Relaxed structures from a DFT study of these cases:
- a 2-atom Al cluster on 4H-SiC(0001), with one H on each top Si atom
- a single Al adatom on 4H-SiC(0001), with one H on each top Si atom
- a 3-atom Al cluster on 4H-SiC(0001), with one H on each top Si atom
- a 4-atom Al cluster on 4H-SiC(0001), with one H on each top Si atom
- a 5-atom Al cluster on 4H-SiC(0001), with one H on each top Si atom
- a 6-atom Al cluster on 4H-SiC(0001), with one H on each top Si atom

They can include metastable forms and reference structures, such as a clean host or a free molecule. Learned potentials proposed many of the starting structures, and made any amorphous part.

A slab (Al5C48H24Si48, net moment 1 μB), relaxed in r2SCAN+rVV10 with the first 36 atoms held:
125
Lattice="10.6518 0 0 -5.3259 9.2248 0 0 0 29.3" pbc="T T F"
H 0 0 2
H 5.326 0 2
H 2.663 1.537 2
H 7.989 1.537 2
H 0 3.075 2
H 5.326 3.075 2
H -2.663 4.612 2
H 2.663 4.612 2
H 0 6.15 2
H 5.326 6.15 2
H -2.663 7.687 2
H 2.663 7.687 2
C 0 0 3.098
C 5.326 0 3.098
C 2.663 1.537 3.098
C 7.989 1.537 3.098
C 0 3.075 3.098
C 5.326 3.075 3.098
C -2.663 4.612 3.098
C 2.663 4.612 3.098
C 0 6.15 3.098
C 5.326 6.15 3.098
C -2.663 7.687 3.098
C 2.663 7.687 3.098
Si 3.551 0 3.729
Si 8.876 0 3.729
Si 0.888 1.537 3.729
Si 6.214 1.537 3.729
Si -1.775 3.075 3.729
Si 3.551 3.075 3.729
Si 0.888 4.612 3.729
Si 6.214 4.612 3.729
Si -1.775 6.15 3.729
Si 3.551 6.15 3.729
Si -4.438 7.687 3.729
Si 0.888 7.687 3.729
C 3.55 -0.001 5.617
C 8.876 -0.001 5.617
C 0.887 1.537 5.617
C 6.213 1.537 5.617
C -1.776 3.074 5.617
C 3.55 3.075 5.617
C 0.887 4.612 5.617
C 6.213 4.612 5.617
C -1.776 6.149 5.617
C 3.55 6.149 5.617
C -4.439 7.686 5.617
C 0.887 7.686 5.617
Si 2.662 1.536 6.245
Si 7.988 1.536 6.245
Si -0.001 3.073 6.245
Si 5.325 3.073 6.245
Si 2.662 4.611 6.245
Si 7.988 4.61 6.245
Si -0.001 6.148 6.246
Si 5.325 6.148 6.245
Si -2.664 7.685 6.245
Si 2.662 7.686 6.246
Si -0.001 9.223 6.246
Si 5.325 9.223 6.245
C 2.661 1.536 8.13
C 7.987 1.535 8.129
C -0.002 3.072 8.13
C 5.324 3.072 8.129
C 2.661 4.61 8.129
C 7.987 4.609 8.13
C -0.002 6.147 8.13
C 5.324 6.147 8.129
C -2.664 7.685 8.129
C 2.66 7.685 8.13
C -0.002 9.222 8.13
C 5.324 9.223 8.129
Si 4.437 1.534 8.765
Si 9.762 1.535 8.764
Si 1.773 3.073 8.765
Si 7.098 3.071 8.765
Si -0.889 4.609 8.765
Si 4.436 4.609 8.764
Si 1.773 6.146 8.766
Si 7.1 6.146 8.763
Si -0.89 7.684 8.765
Si 4.435 7.684 8.762
Si -3.552 9.222 8.762
Si 1.772 9.222 8.766
C 4.437 1.535 10.657
C 9.761 1.535 10.658
C 1.773 3.074 10.657
C 7.098 3.071 10.656
C -0.889 4.609 10.657
C 4.436 4.609 10.657
C 1.772 6.147 10.657
C 7.1 6.147 10.657
C -0.89 7.685 10.659
C 4.435 7.685 10.654
C -3.553 9.223 10.655
C 1.772 9.223 10.658
Si 2.662 1.538 11.268
Si 7.986 1.535 11.277
Si -0.002 3.073 11.278
Si 5.324 3.074 11.277
Si 2.661 4.612 11.277
Si 7.988 4.607 11.272
Si -0.002 6.147 11.277
Si 5.323 6.149 11.264
Si -2.665 7.686 11.27
Si 2.659 7.685 11.277
Si -0.002 9.224 11.277
Si 5.323 9.222 11.263
H 2.66 1.532 12.763
H 7.99 1.534 12.768
H -0.002 3.07 12.769
H 5.323 3.076 12.768
H 2.665 4.612 12.768
H 7.986 4.609 12.764
H -0.005 6.148 12.768
H 5.321 6.155 12.764
H -2.673 7.687 12.769
H 2.664 7.685 12.767
H -0.006 9.223 12.768
H 5.323 9.215 12.764
Al 2.153 0.349 15.417
Al -3.078 6.312 15.365
Al 4.972 6.594 15.406
Al 4.911 9.203 15.363
Al -3.845 7.884 17.116

A slab (Al5C48H24Si48, net moment 1 μB), relaxed in r2SCAN+rVV10 with the first 36 atoms held:
125
Lattice="10.6518 0 0 -5.3259 9.2248 0 0 0 29.3" pbc="T T F"
H 0 0 2
H 5.326 0 2
H 2.663 1.537 2
H 7.989 1.537 2
H 0 3.075 2
H 5.326 3.075 2
H -2.663 4.612 2
H 2.663 4.612 2
H 0 6.15 2
H 5.326 6.15 2
H -2.663 7.687 2
H 2.663 7.687 2
C 0 0 3.098
C 5.326 0 3.098
C 2.663 1.537 3.098
C 7.989 1.537 3.098
C 0 3.075 3.098
C 5.326 3.075 3.098
C -2.663 4.612 3.098
C 2.663 4.612 3.098
C 0 6.15 3.098
C 5.326 6.15 3.098
C -2.663 7.687 3.098
C 2.663 7.687 3.098
Si 3.551 0 3.729
Si 8.876 0 3.729
Si 0.888 1.537 3.729
Si 6.214 1.537 3.729
Si -1.775 3.075 3.729
Si 3.551 3.075 3.729
Si 0.888 4.612 3.729
Si 6.214 4.612 3.729
Si -1.775 6.15 3.729
Si 3.551 6.15 3.729
Si -4.438 7.687 3.729
Si 0.888 7.687 3.729
C 8.878 -0.001 5.617
C 0.887 1.536 5.618
C 6.213 1.536 5.614
C -1.776 3.077 5.617
C 3.55 3.072 5.616
C 0.887 4.612 5.614
C 6.213 4.612 5.619
C 3.553 6.149 5.617
C -1.776 6.15 5.618
C -4.437 7.686 5.618
C 0.888 7.686 5.617
C -1.776 9.223 5.618
Si 2.662 1.533 6.248
Si 7.988 1.537 6.241
Si -0.001 3.075 6.243
Si 5.325 3.071 6.243
Si -2.664 4.614 6.249
Si 2.662 4.61 6.241
Si -0.001 6.148 6.245
Si 5.328 6.149 6.249
Si 2.664 7.686 6.244
Si -5.325 9.222 6.247
Si -0.001 9.223 6.245
Si -2.664 7.685 6.252
C 2.66 1.531 8.134
C 7.987 1.536 8.122
C -0.001 3.075 8.125
C 5.325 3.069 8.125
C -2.666 4.615 8.137
C 2.661 4.609 8.122
C -0.001 6.147 8.127
C 5.327 6.149 8.137
C -2.664 7.685 8.139
C 2.664 7.685 8.128
C -0.001 9.222 8.127
C 5.327 9.221 8.134
Si 4.437 1.531 8.764
Si 9.761 1.538 8.753
Si 1.773 3.072 8.76
Si 7.099 3.071 8.759
Si -0.888 4.612 8.764
Si 4.435 4.605 8.753
Si 1.774 6.146 8.76
Si -3.55 6.155 8.79
Si -0.888 7.684 8.772
Si 4.436 7.685 8.765
Si -3.55 9.216 8.784
Si 1.774 9.222 8.76
C 7.106 0 10.648
C 9.758 1.545 10.639
C 7.098 3.068 10.65
C 4.431 4.598 10.637
C 1.781 6.146 10.646
C -0.877 7.684 10.65
C 4.436 1.53 10.66
C 1.771 3.076 10.651
C -0.888 4.614 10.663
C -3.553 6.156 10.701
C 4.437 7.686 10.672
C -3.552 9.219 10.687
Si -0.008 0.013 11.239
Si 7.985 4.606 11.248
Si 5.311 6.131 11.244
Si 2.658 1.54 11.259
Si 7.988 1.535 11.267
Si -0.001 3.075 11.271
Si 5.323 3.069 11.269
Si 2.662 4.61 11.266
Si 0.009 6.157 11.272
Si 2.653 7.685 11.274
Si 0.006 9.214 11.27
Si -2.627 7.693 11.415
H 10.526 0.139 12.759
H 8 1.538 12.758
H 2.675 1.619 12.773
H -0.002 3.058 12.763
H 5.327 3.081 12.758
H 7.988 4.541 12.772
H 2.673 4.608 12.758
H 5.167 6.019 12.755
H 0.041 6.152 12.762
H 2.646 7.685 12.765
H 0.028 9.217 12.761
H -4.296 7.666 13.578
Al -2.473 7.865 13.903
Al -4.811 9.092 14.641
Al -2.707 5.391 14.704
Al 5.539 6.491 14.744
Al 2.89 1.187 14.898

A slab (Al5C48H24Si48, net moment 1 μB), relaxed in r2SCAN+rVV10 with the first 36 atoms held:
125
Lattice="10.6518 0 0 -5.3259 9.2248 0 0 0 29.3" pbc="T T F"
H 0 0 2
H 5.326 0 2
H 2.663 1.537 2
H 7.989 1.537 2
H 0 3.075 2
H 5.326 3.075 2
H -2.663 4.612 2
H 2.663 4.612 2
H 0 6.15 2
H 5.326 6.15 2
H -2.663 7.687 2
H 2.663 7.687 2
C 0 0 3.098
C 5.326 0 3.098
C 2.663 1.537 3.098
C 7.989 1.537 3.098
C 0 3.075 3.098
C 5.326 3.075 3.098
C -2.663 4.612 3.098
C 2.663 4.612 3.098
C 0 6.15 3.098
C 5.326 6.15 3.098
C -2.663 7.687 3.098
C 2.663 7.687 3.098
Si 3.551 0 3.729
Si 8.876 0 3.729
Si 0.888 1.537 3.729
Si 6.214 1.537 3.729
Si -1.775 3.075 3.729
Si 3.551 3.075 3.729
Si 0.888 4.612 3.729
Si 6.214 4.612 3.729
Si -1.775 6.15 3.729
Si 3.551 6.15 3.729
Si -4.438 7.687 3.729
Si 0.888 7.687 3.729
C 3.552 0 5.617
C 8.876 0 5.617
C 0.888 1.537 5.617
C 6.214 1.538 5.617
C -1.774 3.075 5.617
C 3.551 3.075 5.617
C 0.888 4.612 5.617
C 6.214 4.612 5.617
C -1.774 6.15 5.617
C 3.55 6.15 5.617
C -4.438 7.687 5.617
C 0.888 7.687 5.617
Si 0 -0.001 6.245
Si 5.327 0 6.246
Si 2.663 1.537 6.245
Si 7.989 1.538 6.247
Si 0 3.075 6.247
Si 5.326 3.075 6.247
Si -2.662 4.612 6.246
Si 2.663 4.612 6.247
Si 0.001 6.149 6.247
Si 5.325 6.149 6.245
Si -2.663 7.687 6.245
Si 2.663 7.687 6.247
C -0.001 -0.001 8.128
C 5.327 0.001 8.129
C 2.664 1.537 8.129
C 7.99 1.538 8.131
C 0 3.075 8.13
C 5.327 3.075 8.131
C -2.662 4.612 8.13
C 2.663 4.612 8.13
C 0 6.15 8.13
C 5.326 6.149 8.128
C -2.662 7.686 8.128
C 2.663 7.688 8.13
Si 1.775 -0.001 8.762
Si 7.102 0 8.767
Si -0.887 1.537 8.765
Si 4.439 1.537 8.765
Si 1.775 3.075 8.765
Si 7.102 3.075 8.768
Si -0.887 4.612 8.767
Si 4.438 4.612 8.766
Si -3.551 6.149 8.763
Si 1.776 6.15 8.767
Si -0.887 7.688 8.764
Si 4.438 7.687 8.764
C 1.775 -0.001 10.653
C 7.101 -0.001 10.66
C -0.888 1.538 10.656
C 4.439 1.538 10.658
C 1.775 3.075 10.657
C 7.101 3.074 10.661
C -0.887 4.612 10.659
C 4.439 4.612 10.66
C -3.55 6.148 10.653
C 1.775 6.149 10.66
C -0.886 7.686 10.653
C 4.438 7.687 10.655
Si 0 0 11.272
Si 2.662 1.537 11.266
Si 7.99 1.537 11.278
Si 0 3.074 11.277
Si 5.326 3.075 11.278
Si -2.663 4.613 11.276
Si 2.663 4.612 11.276
Si -0.001 6.15 11.278
Si 5.328 6.152 11.27
Si -2.661 7.686 11.27
Si 2.664 7.687 11.277
Si -0.001 9.223 11.274
H 2.663 1.54 12.765
H 7.992 1.536 12.769
H 0.004 3.071 12.768
H 5.322 3.074 12.77
H -2.665 4.62 12.768
H 2.664 4.608 12.768
H -0.004 6.154 12.77
H 5.329 6.158 12.767
H -2.656 7.68 12.759
H 2.67 7.686 12.769
H -0.009 9.221 12.768
H 5.324 9.224 12.763
Al 2.37 2.014 15.502
Al 5.144 6.964 15.7
Al 0.895 0.003 15.822
Al -1.67 9.023 15.801
Al -2.941 6.907 15.89

A slab (Al5C48H24Si48, net moment 1 μB), relaxed in r2SCAN+rVV10 with the first 36 atoms held:
125
Lattice="10.6518 0 0 -5.3259 9.2248 0 0 0 29.3" pbc="T T F"
H 0 0 2
H 5.326 0 2
H 2.663 1.537 2
H 7.989 1.537 2
H 0 3.075 2
H 5.326 3.075 2
H -2.663 4.612 2
H 2.663 4.612 2
H 0 6.15 2
H 5.326 6.15 2
H -2.663 7.687 2
H 2.663 7.687 2
C 0 0 3.098
C 5.326 0 3.098
C 2.663 1.537 3.098
C 7.989 1.537 3.098
C 0 3.075 3.098
C 5.326 3.075 3.098
C -2.663 4.612 3.098
C 2.663 4.612 3.098
C 0 6.15 3.098
C 5.326 6.15 3.098
C -2.663 7.687 3.098
C 2.663 7.687 3.098
Si 3.551 0 3.729
Si 8.876 0 3.729
Si 0.888 1.537 3.729
Si 6.214 1.537 3.729
Si -1.775 3.075 3.729
Si 3.551 3.075 3.729
Si 0.888 4.612 3.729
Si 6.214 4.612 3.729
Si -1.775 6.15 3.729
Si 3.551 6.15 3.729
Si -4.438 7.687 3.729
Si 0.888 7.687 3.729
C 3.55 0 5.617
C 8.877 0 5.617
C 0.888 1.537 5.617
C 6.214 1.537 5.616
C -1.775 3.075 5.617
C 3.551 3.075 5.617
C 0.888 4.612 5.617
C 6.214 4.612 5.617
C 3.551 6.149 5.617
C -1.775 6.15 5.617
C -4.438 7.687 5.617
C 0.888 7.687 5.616
Si 0 0 6.246
Si 5.326 0 6.245
Si 2.663 1.537 6.246
Si 7.989 1.538 6.245
Si 0.001 3.075 6.246
Si 5.326 3.075 6.245
Si -2.662 4.613 6.246
Si 2.663 4.612 6.246
Si 0 6.15 6.245
Si 5.326 6.149 6.246
Si -2.663 7.687 6.246
Si 2.663 7.687 6.245
C 0 0 8.129
C 5.326 0 8.127
C 2.662 1.537 8.129
C 7.99 1.538 8.128
C 0.001 3.075 8.13
C 5.326 3.075 8.128
C -2.662 4.613 8.129
C 2.663 4.612 8.13
C 0 6.149 8.128
C 5.326 6.149 8.129
C -2.663 7.687 8.129
C 2.664 7.686 8.128
Si 1.775 0 8.766
Si 7.102 -0.001 8.76
Si -0.887 1.537 8.764
Si 4.438 1.538 8.762
Si 1.776 3.074 8.767
Si 7.101 3.075 8.762
Si -0.887 4.612 8.765
Si 4.438 4.613 8.765
Si -3.551 6.15 8.765
Si 1.776 6.149 8.764
Si -0.888 7.687 8.762
Si 4.439 7.687 8.764
C 1.776 0 10.659
C 7.101 0 10.651
C -0.887 1.538 10.657
C 4.438 1.538 10.651
C 1.776 3.074 10.661
C 7.101 3.076 10.653
C -0.887 4.613 10.658
C 4.438 4.613 10.657
C -3.55 6.15 10.658
C 1.776 6.15 10.655
C -0.888 7.687 10.653
C 4.439 7.687 10.656
Si 5.326 0.001 11.267
Si 2.667 1.536 11.278
Si 7.987 1.537 11.263
Si 0 3.075 11.276
Si 5.326 3.074 11.27
Si -2.663 4.612 11.272
Si 2.663 4.614 11.275
Si 0.001 6.152 11.27
Si 5.326 6.15 11.276
Si -2.661 7.687 11.273
Si 2.663 7.688 11.273
Si 5.325 9.224 11.274
H 5.325 0.004 12.757
H 2.68 1.531 12.769
H 7.983 1.539 12.761
H -0.007 3.074 12.768
H 5.332 3.069 12.762
H 2.664 4.619 12.766
H 7.986 4.604 12.764
H 0.001 6.158 12.765
H 5.325 6.151 12.766
H -2.655 7.685 12.765
H 2.663 7.688 12.763
H 5.32 9.224 12.766
Al 7.196 2.324 15.404
Al -0.69 7.306 15.661
Al 5.7 0.346 15.795
Al 8.463 0.133 15.898
Al 1.857 7.251 16.032

A slab (Al5C48H24Si48, net moment 1 μB), relaxed in r2SCAN+rVV10 with the first 36 atoms held:
125
Lattice="10.6518 0 0 -5.3259 9.2248 0 0 0 29.3" pbc="T T F"
H 0 0 2
H 5.326 0 2
H 2.663 1.537 2
H 7.989 1.537 2
H 0 3.075 2
H 5.326 3.075 2
H -2.663 4.612 2
H 2.663 4.612 2
H 0 6.15 2
H 5.326 6.15 2
H -2.663 7.687 2
H 2.663 7.687 2
C 0 0 3.098
C 5.326 0 3.098
C 2.663 1.537 3.098
C 7.989 1.537 3.098
C 0 3.075 3.098
C 5.326 3.075 3.098
C -2.663 4.612 3.098
C 2.663 4.612 3.098
C 0 6.15 3.098
C 5.326 6.15 3.098
C -2.663 7.687 3.098
C 2.663 7.687 3.098
Si 3.551 0 3.729
Si 8.876 0 3.729
Si 0.888 1.537 3.729
Si 6.214 1.537 3.729
Si -1.775 3.075 3.729
Si 3.551 3.075 3.729
Si 0.888 4.612 3.729
Si 6.214 4.612 3.729
Si -1.775 6.15 3.729
Si 3.551 6.15 3.729
Si -4.438 7.687 3.729
Si 0.888 7.687 3.729
C 8.877 -0.001 5.617
C 0.888 1.537 5.617
C 6.214 1.536 5.617
C -1.775 3.074 5.617
C 3.551 3.074 5.617
C 0.888 4.612 5.617
C 6.214 4.611 5.617
C -1.775 6.149 5.617
C 3.551 6.149 5.617
C -4.438 7.686 5.617
C 0.887 7.686 5.617
C -1.775 9.224 5.617
Si 2.663 1.536 6.245
Si 7.989 1.536 6.245
Si 0 3.074 6.245
Si 5.326 3.073 6.245
Si 2.662 4.611 6.245
Si 7.989 4.611 6.246
Si -0.001 6.148 6.246
Si 5.326 6.148 6.245
Si -2.663 7.685 6.246
Si 2.662 7.686 6.245
Si -5.326 9.223 6.244
Si -0.001 9.223 6.246
C 2.663 1.535 8.129
C 7.988 1.535 8.129
C -0.001 3.073 8.129
C 5.325 3.072 8.13
C 2.662 4.61 8.129
C 7.988 4.61 8.13
C -0.001 6.147 8.13
C 5.325 6.147 8.129
C -2.664 7.684 8.13
C 2.662 7.684 8.128
C -0.001 9.222 8.13
C 5.326 9.222 8.128
Si 4.437 1.534 8.767
Si 9.763 1.535 8.763
Si 1.774 3.071 8.765
Si 7.1 3.072 8.765
Si -0.889 4.609 8.767
Si 4.437 4.608 8.763
Si 1.774 6.146 8.764
Si 7.101 6.146 8.765
Si -0.888 7.684 8.766
Si 4.437 7.684 8.76
Si -3.551 9.222 8.763
Si 1.774 9.222 8.763
C 4.437 1.535 10.66
C 9.763 1.535 10.656
C 1.773 3.071 10.656
C 7.1 3.074 10.657
C -0.889 4.61 10.659
C 4.437 4.609 10.656
C 1.775 6.147 10.658
C 7.1 6.148 10.658
C -0.887 7.684 10.657
C 4.437 7.685 10.651
C -3.551 9.222 10.655
C 1.774 9.222 10.656
Si 2.661 1.535 11.276
Si 7.987 1.537 11.268
Si 0 3.073 11.277
Si 5.325 3.073 11.277
Si 2.662 4.608 11.274
Si 7.988 4.611 11.278
Si -0.001 6.148 11.277
Si 5.324 6.148 11.262
Si -2.662 7.686 11.277
Si 2.663 7.686 11.265
Si -0.001 9.222 11.277
Si 5.326 9.222 11.262
H 2.655 1.531 12.767
H 7.989 1.53 12.764
H 0 3.068 12.768
H 5.326 3.078 12.768
H 2.662 4.607 12.765
H 7.984 4.611 12.769
H 0.004 6.15 12.769
H 5.316 6.156 12.764
H -2.665 7.688 12.767
H 2.669 7.689 12.766
H 0.006 9.219 12.768
H 5.321 9.214 12.761
Al 2.84 6.637 15.28
Al 9.002 0.574 15.377
Al 5.428 6.289 15.354
Al -4.567 8.815 15.381
Al 3.919 7.983 17.06

A slab (Al5C48H24Si48, net moment 1 μB), relaxed in r2SCAN+rVV10 with the first 36 atoms held:
125
Lattice="10.6518 0 0 -5.3259 9.2248 0 0 0 29.3" pbc="T T F"
H 0 0 2
H 5.326 0 2
H 2.663 1.537 2
H 7.989 1.537 2
H 0 3.075 2
H 5.326 3.075 2
H -2.663 4.612 2
H 2.663 4.612 2
H 0 6.15 2
H 5.326 6.15 2
H -2.663 7.687 2
H 2.663 7.687 2
C 0 0 3.098
C 5.326 0 3.098
C 2.663 1.537 3.098
C 7.989 1.537 3.098
C 0 3.075 3.098
C 5.326 3.075 3.098
C -2.663 4.612 3.098
C 2.663 4.612 3.098
C 0 6.15 3.098
C 5.326 6.15 3.098
C -2.663 7.687 3.098
C 2.663 7.687 3.098
Si 3.551 0 3.729
Si 8.876 0 3.729
Si 0.888 1.537 3.729
Si 6.214 1.537 3.729
Si -1.775 3.075 3.729
Si 3.551 3.075 3.729
Si 0.888 4.612 3.729
Si 6.214 4.612 3.729
Si -1.775 6.15 3.729
Si 3.551 6.15 3.729
Si -4.438 7.687 3.729
Si 0.888 7.687 3.729
C 3.551 0 5.617
C 8.877 0 5.617
C 0.888 1.538 5.617
C 6.214 1.537 5.617
C -1.775 3.074 5.617
C 3.551 3.075 5.617
C 0.888 4.612 5.617
C 6.214 4.612 5.617
C -1.775 6.15 5.617
C 3.551 6.15 5.617
C -4.438 7.688 5.617
C 0.888 7.687 5.617
Si 0 0 6.246
Si 5.326 -0.001 6.246
Si 2.663 1.537 6.246
Si 7.989 1.537 6.246
Si 0 3.074 6.246
Si 5.326 3.074 6.245
Si -2.662 4.612 6.245
Si 2.663 4.612 6.245
Si 0 6.149 6.246
Si 5.326 6.149 6.244
Si -2.662 7.688 6.245
Si 2.663 7.687 6.246
C 0.001 0 8.129
C 5.327 0 8.13
C 2.664 1.537 8.13
C 7.99 1.537 8.13
C 0.001 3.075 8.13
C 5.327 3.074 8.129
C -2.662 4.612 8.128
C 2.663 4.612 8.129
C 0.001 6.149 8.129
C 5.326 6.149 8.127
C -2.662 7.688 8.128
C 2.663 7.687 8.129
Si 1.775 0 8.764
Si -0.887 1.537 8.766
Si 4.439 1.536 8.764
Si 1.776 3.074 8.766
Si 7.102 3.074 8.763
Si -0.887 4.612 8.764
Si 4.438 4.611 8.761
Si -3.55 6.15 8.758
Si 1.776 6.149 8.764
Si -0.886 7.687 8.764
Si 4.438 7.688 8.762
Si 1.776 9.224 8.766
C -3.55 6.149 10.65
C 1.776 0 10.657
C -0.887 1.536 10.658
C 4.439 1.536 10.657
C 1.776 3.074 10.658
C 7.102 3.073 10.657
C -0.887 4.611 10.657
C 4.438 4.611 10.654
C 1.777 6.148 10.655
C -0.886 7.686 10.657
C 4.438 7.687 10.654
C 1.775 9.223 10.658
Si 5.327 -0.001 11.277
Si 2.664 1.537 11.277
Si 7.99 1.534 11.279
Si 0.001 3.073 11.276
Si 5.326 3.074 11.268
Si -2.663 4.612 11.262
Si 2.663 4.612 11.277
Si 0.003 6.149 11.276
Si 5.326 6.149 11.259
Si -2.662 7.686 11.263
Si 2.663 7.685 11.275
Si -5.326 9.223 11.276
H 5.324 -0.001 12.768
H 2.665 1.534 12.768
H 7.989 1.538 12.768
H -0.003 3.076 12.768
H 5.329 3.082 12.765
H 2.667 4.613 12.767
H 7.98 4.615 12.765
H 0.005 6.149 12.766
H 5.332 6.149 12.759
H -2.667 7.675 12.764
H 2.667 7.682 12.766
H 5.328 9.217 12.767
Al -2.11 4.331 15.269
Al -2.301 6.92 15.343
Al 6.004 3.781 15.431
Al 5.107 6.232 15.386
Al 6.891 5.876 17.068

A slab (Al5C48H24Si48, net moment 1 μB), relaxed in r2SCAN+rVV10 with the first 36 atoms held:
125
Lattice="10.6518 0 0 -5.3259 9.2248 0 0 0 29.3" pbc="T T F"
H 0 0 2
H 5.326 0 2
H 2.663 1.537 2
H 7.989 1.537 2
H 0 3.075 2
H 5.326 3.075 2
H -2.663 4.612 2
H 2.663 4.612 2
H 0 6.15 2
H 5.326 6.15 2
H -2.663 7.687 2
H 2.663 7.687 2
C 0 0 3.098
C 5.326 0 3.098
C 2.663 1.537 3.098
C 7.989 1.537 3.098
C 0 3.075 3.098
C 5.326 3.075 3.098
C -2.663 4.612 3.098
C 2.663 4.612 3.098
C 0 6.15 3.098
C 5.326 6.15 3.098
C -2.663 7.687 3.098
C 2.663 7.687 3.098
Si 3.551 0 3.729
Si 8.876 0 3.729
Si 0.888 1.537 3.729
Si 6.214 1.537 3.729
Si -1.775 3.075 3.729
Si 3.551 3.075 3.729
Si 0.888 4.612 3.729
Si 6.214 4.612 3.729
Si -1.775 6.15 3.729
Si 3.551 6.15 3.729
Si -4.438 7.687 3.729
Si 0.888 7.687 3.729
C 8.878 0 5.616
C 0.888 1.537 5.618
C 6.214 1.537 5.614
C -1.776 3.077 5.617
C 3.551 3.073 5.616
C 0.888 4.613 5.614
C 6.214 4.613 5.618
C 3.553 6.15 5.617
C -1.776 6.151 5.618
C -4.437 7.688 5.618
C 0.888 7.687 5.617
C -1.776 9.224 5.618
Si 0.002 -0.001 6.247
Si 5.326 0.001 6.245
Si 2.664 1.536 6.248
Si 7.989 1.538 6.241
Si 0.001 3.077 6.243
Si 5.327 3.073 6.242
Si -2.663 4.616 6.249
Si 2.663 4.612 6.241
Si 0 6.15 6.244
Si 5.329 6.152 6.248
Si 2.665 7.688 6.243
Si -2.663 7.687 6.252
C 0.002 0 8.132
C 5.327 0.002 8.126
C 2.663 1.535 8.134
C 7.989 1.539 8.121
C 0.001 3.078 8.125
C 5.327 3.073 8.123
C -2.663 4.618 8.137
C 2.663 4.612 8.12
C 0.001 6.15 8.125
C 5.33 6.152 8.135
C -2.662 7.688 8.138
C 2.665 7.689 8.126
Si 4.437 4.609 8.75
Si 7.103 0.002 8.758
Si -0.889 1.543 8.751
Si 4.44 1.536 8.764
Si 1.776 3.077 8.759
Si 7.101 3.075 8.756
Si -0.885 4.616 8.763
Si -3.547 6.159 8.787
Si 1.777 6.15 8.756
Si -0.885 7.688 8.769
Si 4.438 7.688 8.761
Si -3.548 9.221 8.78
C 7.109 0.003 10.646
C -0.892 1.549 10.636
C 7.098 3.071 10.649
C 4.433 4.601 10.632
C 1.783 6.149 10.642
C -0.874 7.688 10.645
C 4.439 1.534 10.661
C 1.774 3.079 10.652
C -0.886 4.618 10.662
C -3.55 6.159 10.7
C 4.438 7.687 10.67
C -3.551 9.222 10.682
Si -0.006 0.015 11.233
Si 7.986 4.608 11.244
Si 5.312 6.133 11.244
Si 2.661 1.54 11.26
Si 7.99 1.536 11.265
Si 0 3.077 11.271
Si 5.324 3.075 11.27
Si 2.664 4.615 11.265
Si 0.011 6.16 11.27
Si 2.654 7.687 11.272
Si 0.009 9.217 11.269
Si -2.624 7.698 11.41
H 10.52 0.136 12.753
H 8.004 1.541 12.756
H 2.674 1.624 12.78
H -0.004 3.061 12.761
H 5.327 3.101 12.761
H 7.984 4.533 12.773
H 2.68 4.621 12.756
H 5.166 6.015 12.758
H 0.047 6.157 12.758
H 2.647 7.686 12.762
H 0.036 9.221 12.759
H -4.28 7.658 13.525
Al -2.462 7.867 13.883
Al -4.816 9.071 14.612
Al -2.651 5.391 14.661
Al 5.597 6.471 14.709
Al 2.848 1.185 14.87
